Relaxed structures from a DFT study of cyclo[CH2CH2CH2CH2CH2CH2CH2CH] adsorbed on Rh(111)

They can include metastable forms and reference structures, such as a clean host or a free molecule. Learned potentials proposed many of the starting structures, and made any amorphous part.

A slab (C8H15Rh64), relaxed in rev-vdW-DF2 with the first 32 atoms held:
87
Lattice="10.7803 0 0 -5.3901 9.336 0 0 0 25" pbc="T T F"
Rh 0 1.556 6
Rh 2.695 1.556 6
Rh 5.39 1.556 6
Rh 8.085 1.556 6
Rh -1.347 3.89 6
Rh 1.347 3.89 6
Rh 4.043 3.89 6
Rh 6.738 3.89 6
Rh -2.695 6.224 6
Rh 0 6.224 6
Rh 2.695 6.224 6
Rh 5.39 6.224 6
Rh -4.043 8.558 6
Rh -1.348 8.558 6
Rh 1.348 8.558 6
Rh 4.043 8.558 6
Rh 1.347 0.778 8.2
Rh 4.043 0.778 8.2
Rh 6.738 0.778 8.2
Rh 9.433 0.778 8.2
Rh 0 3.112 8.2
Rh 2.695 3.112 8.2
Rh 5.39 3.112 8.2
Rh 8.085 3.112 8.2
Rh -1.347 5.446 8.2
Rh 1.347 5.446 8.2
Rh 4.043 5.446 8.2
Rh 6.738 5.446 8.2
Rh -2.695 7.78 8.2
Rh 0 7.78 8.2
Rh 2.695 7.78 8.2
Rh 5.39 7.78 8.2
Rh 2.69 0.006 10.358
Rh 8.079 0.002 10.361
Rh 10.772 0 10.361
Rh 1.345 2.345 10.364
Rh 4.034 2.349 10.373
Rh 6.728 2.339 10.364
Rh 9.426 2.338 10.361
Rh -0.002 4.673 10.361
Rh 2.689 4.686 10.379
Rh 5.38 4.675 10.367
Rh 8.077 4.674 10.362
Rh -1.345 7.004 10.372
Rh 1.354 6.998 10.377
Rh 4.028 7.001 10.374
Rh 6.727 7.006 10.367
Rh 0.002 9.335 10.377
Rh -0.01 1.562 12.531
Rh 2.684 1.555 12.528
Rh 5.377 1.571 12.533
Rh 8.076 1.568 12.528
Rh -1.366 3.887 12.523
Rh 1.33 3.882 12.525
Rh 4.026 3.903 12.546
Rh 6.736 3.892 12.526
Rh -2.715 6.23 12.53
Rh -0.038 6.223 12.535
Rh 5.386 6.235 12.536
Rh -4.05 8.569 12.527
Rh -1.373 8.575 12.532
Rh 1.328 8.578 12.541
Rh 4.048 8.58 12.514
Rh 2.659 6.251 12.676
H 1.822 7.878 14.506
H 3.626 4.326 14.6
H 0.143 6.161 14.613
H 5.244 6.191 14.723
C 2.219 6.828 14.666
H 1.509 4.007 14.925
C 1.035 6.098 15.303
H 3.919 7.987 15.283
H 5.167 3.938 15.392
C 4.228 4.499 15.537
C 4.57 5.982 15.598
C 3.445 7.029 15.57
C 1.165 4.649 15.769
H 0.149 4.289 15.999
H 0.704 6.708 16.172
H 3.351 2.793 16.465
H 5.209 6.181 16.478
H 3.064 7.183 16.6
C 3.463 3.867 16.697
C 2.076 4.449 16.999
H 2.177 5.408 17.533
H 4.083 3.921 17.61
H 1.578 3.769 17.709

A slab (C8H15Rh64), relaxed in rev-vdW-DF2 with the first 32 atoms held:
87
Lattice="10.7803 0 0 -5.3901 9.336 0 0 0 25" pbc="T T F"
Rh 0 1.556 6
Rh 2.695 1.556 6
Rh 5.39 1.556 6
Rh 8.085 1.556 6
Rh -1.347 3.89 6
Rh 1.347 3.89 6
Rh 4.043 3.89 6
Rh 6.738 3.89 6
Rh -2.695 6.224 6
Rh 0 6.224 6
Rh 2.695 6.224 6
Rh 5.39 6.224 6
Rh -4.043 8.558 6
Rh -1.348 8.558 6
Rh 1.348 8.558 6
Rh 4.043 8.558 6
Rh 1.347 0.778 8.2
Rh 4.043 0.778 8.2
Rh 6.738 0.778 8.2
Rh 9.433 0.778 8.2
Rh 0 3.112 8.2
Rh 2.695 3.112 8.2
Rh 5.39 3.112 8.2
Rh 8.085 3.112 8.2
Rh -1.347 5.446 8.2
Rh 1.347 5.446 8.2
Rh 4.043 5.446 8.2
Rh 6.738 5.446 8.2
Rh -2.695 7.78 8.2
Rh 0 7.78 8.2
Rh 2.695 7.78 8.2
Rh 5.39 7.78 8.2
Rh 5.386 0.003 10.36
Rh 1.343 2.337 10.361
Rh 4.04 2.344 10.368
Rh 6.729 2.342 10.363
Rh 9.426 2.336 10.363
Rh -0.005 4.673 10.363
Rh 2.695 4.674 10.365
Rh 5.387 4.686 10.377
Rh 8.077 4.673 10.36
Rh -1.359 7.006 10.363
Rh 1.35 7.004 10.371
Rh 4.046 7 10.393
Rh 6.721 6.996 10.377
Rh -2.705 9.333 10.368
Rh 2.695 9.333 10.37
Rh 5.385 9.334 10.364
Rh -0.003 1.569 12.523
Rh 2.689 1.56 12.536
Rh 5.383 1.557 12.53
Rh 8.074 1.568 12.528
Rh -1.352 3.893 12.529
Rh 1.335 3.886 12.523
Rh 4.042 3.885 12.528
Rh 6.741 3.888 12.524
Rh -2.692 6.222 12.524
Rh -0.016 6.228 12.529
Rh 2.67 6.228 12.544
Rh -4.039 8.562 12.528
Rh -1.352 8.564 12.53
Rh 1.322 8.573 12.528
Rh 4.027 8.578 12.544
Rh 5.383 6.229 12.691
H 2.823 6.522 14.608
H 3.844 8.296 14.611
C 5.486 6.169 14.825
H 4.45 4.297 14.921
H 6.444 5.617 14.897
H -4.195 8.004 14.925
H 10.332 0.221 15.202
H 2.282 4.939 15.196
C 4.407 5.279 15.443
C 2.955 5.777 15.442
C 5.714 7.548 15.445
C 4.554 8.554 15.446
H 4.709 5.045 16.487
H 1.483 6.933 16.519
H 6.067 7.402 16.489
H 2.816 9.246 16.524
C 2.437 6.42 16.738
C 3.738 8.677 16.742
H 2.187 5.6 17.435
H 4.322 9.302 17.441
C 3.381 7.378 17.466
H 4.307 6.843 17.738
H 2.91 7.648 18.426

A slab (C8H15Rh64), relaxed in rev-vdW-DF2 with the first 32 atoms held:
87
Lattice="10.7803 0 0 -5.3901 9.336 0 0 0 25" pbc="T T F"
Rh 0 1.556 6
Rh 2.695 1.556 6
Rh 5.39 1.556 6
Rh 8.085 1.556 6
Rh -1.347 3.89 6
Rh 1.347 3.89 6
Rh 4.043 3.89 6
Rh 6.738 3.89 6
Rh -2.695 6.224 6
Rh 0 6.224 6
Rh 2.695 6.224 6
Rh 5.39 6.224 6
Rh -4.043 8.558 6
Rh -1.348 8.558 6
Rh 1.348 8.558 6
Rh 4.043 8.558 6
Rh 1.347 0.778 8.2
Rh 4.043 0.778 8.2
Rh 6.738 0.778 8.2
Rh 9.433 0.778 8.2
Rh 0 3.112 8.2
Rh 2.695 3.112 8.2
Rh 5.39 3.112 8.2
Rh 8.085 3.112 8.2
Rh -1.347 5.446 8.2
Rh 1.347 5.446 8.2
Rh 4.043 5.446 8.2
Rh 6.738 5.446 8.2
Rh -2.695 7.78 8.2
Rh 0 7.78 8.2
Rh 2.695 7.78 8.2
Rh 5.39 7.78 8.2
Rh -0.002 0.005 10.365
Rh 8.072 0.003 10.37
Rh 1.349 2.334 10.377
Rh 4.036 2.335 10.363
Rh 6.729 2.335 10.362
Rh 9.427 2.341 10.358
Rh -2.698 4.681 10.367
Rh -0.009 4.682 10.369
Rh 2.687 4.672 10.364
Rh 5.384 4.673 10.362
Rh -4.043 7.007 10.362
Rh -1.351 7.02 10.378
Rh 1.337 7.008 10.366
Rh 4.035 7.008 10.362
Rh -2.69 9.333 10.379
Rh -0.016 9.335 10.373
Rh -0.022 1.569 12.532
Rh 2.671 1.569 12.544
Rh 5.396 1.581 12.516
Rh 8.082 1.57 12.525
Rh -1.355 3.889 12.527
Rh 1.335 3.906 12.534
Rh 4.032 3.902 12.528
Rh 6.729 3.897 12.53
Rh -2.709 6.226 12.532
Rh -0.01 6.233 12.543
Rh 2.692 6.224 12.526
Rh 5.37 6.224 12.526
Rh -4.085 8.56 12.522
Rh 1.346 8.565 12.54
Rh 4.03 8.565 12.53
Rh -1.373 8.583 12.677
H 3.093 0.828 14.503
H -2.422 6.38 14.561
H 1.06 8.406 14.556
C -1.73 9.194 14.675
H 5.244 1.268 14.932
H -0.017 6.257 14.937
H -3.736 8.514 14.947
C 4.907 0.329 15.43
C -2.75 8.343 15.438
C -2.601 6.831 15.579
C 0.758 8.789 15.574
H 6.979 0.11 15.881
H -3.582 6.433 15.89
C -0.068 6.346 16.051
H 4.585 0.643 16.447
H 0.456 5.451 16.421
C -1.532 6.252 16.503
C 0.734 7.576 16.501
H -2.857 8.779 16.456
H -1.778 5.184 16.629
H 1.784 7.265 16.63
H -1.635 6.705 17.507
H 0.388 7.892 17.503

A slab (C8H15Rh64), relaxed in rev-vdW-DF2 with the first 32 atoms held:
87
Lattice="10.7803 0 0 -5.3901 9.336 0 0 0 25" pbc="T T F"
Rh 0 1.556 6
Rh 2.695 1.556 6
Rh 5.39 1.556 6
Rh 8.085 1.556 6
Rh -1.347 3.89 6
Rh 1.347 3.89 6
Rh 4.043 3.89 6
Rh 6.738 3.89 6
Rh -2.695 6.224 6
Rh 0 6.224 6
Rh 2.695 6.224 6
Rh 5.39 6.224 6
Rh -4.043 8.558 6
Rh -1.348 8.558 6
Rh 1.348 8.558 6
Rh 4.043 8.558 6
Rh 1.347 0.778 8.2
Rh 4.043 0.778 8.2
Rh 6.738 0.778 8.2
Rh 9.433 0.778 8.2
Rh 0 3.112 8.2
Rh 2.695 3.112 8.2
Rh 5.39 3.112 8.2
Rh 8.085 3.112 8.2
Rh -1.347 5.446 8.2
Rh 1.347 5.446 8.2
Rh 4.043 5.446 8.2
Rh 6.738 5.446 8.2
Rh -2.695 7.78 8.2
Rh 0 7.78 8.2
Rh 2.695 7.78 8.2
Rh 5.39 7.78 8.2
Rh 8.075 0.006 10.362
Rh 10.777 -0.001 10.361
Rh 1.341 2.338 10.361
Rh 4.037 2.337 10.363
Rh 6.733 2.343 10.366
Rh 9.423 2.345 10.369
Rh -2.701 4.681 10.378
Rh -0.009 4.675 10.362
Rh 2.689 4.674 10.362
Rh 5.388 4.675 10.362
Rh -4.037 6.999 10.379
Rh -1.367 6.994 10.383
Rh 1.333 7.008 10.367
Rh 4.042 7.007 10.365
Rh -2.699 9.334 10.364
Rh -0.019 9.331 10.382
Rh -0.01 1.564 12.528
Rh 2.688 1.573 12.524
Rh 5.387 1.57 12.535
Rh 8.075 1.561 12.53
Rh -1.351 3.892 12.536
Rh 1.353 3.889 12.52
Rh 4.034 3.895 12.53
Rh 6.722 3.899 12.527
Rh 0.013 6.225 12.531
Rh 2.689 6.231 12.529
Rh 5.366 6.231 12.531
Rh -4.074 8.587 12.51
Rh 1.353 8.569 12.532
Rh 4.026 8.569 12.53
Rh -1.347 8.562 12.558
Rh -2.718 6.236 12.683
H -1.378 8.08 14.537
H -1.188 4.057 14.592
H -0.011 6.227 14.835
C -2.936 6.512 14.783
H 6.745 6.648 14.828
H -3.036 8.642 14.893
C -2.307 7.855 15.163
H 7.38 4.519 15.402
C -1.27 4.618 15.567
H 0.851 4.89 15.582
C -2.638 5.284 15.638
C -0.049 5.516 15.699
H 0.255 8.291 16.176
H -1.223 3.817 16.328
C -1.845 8.109 16.618
H -2.829 5.569 16.693
H -1.993 9.184 16.811
C -0.379 7.789 16.931
C 0.031 6.315 17.015
H -2.515 7.578 17.316
H 1.071 6.286 17.378
H -0.573 5.807 17.789
H -0.133 8.263 17.896
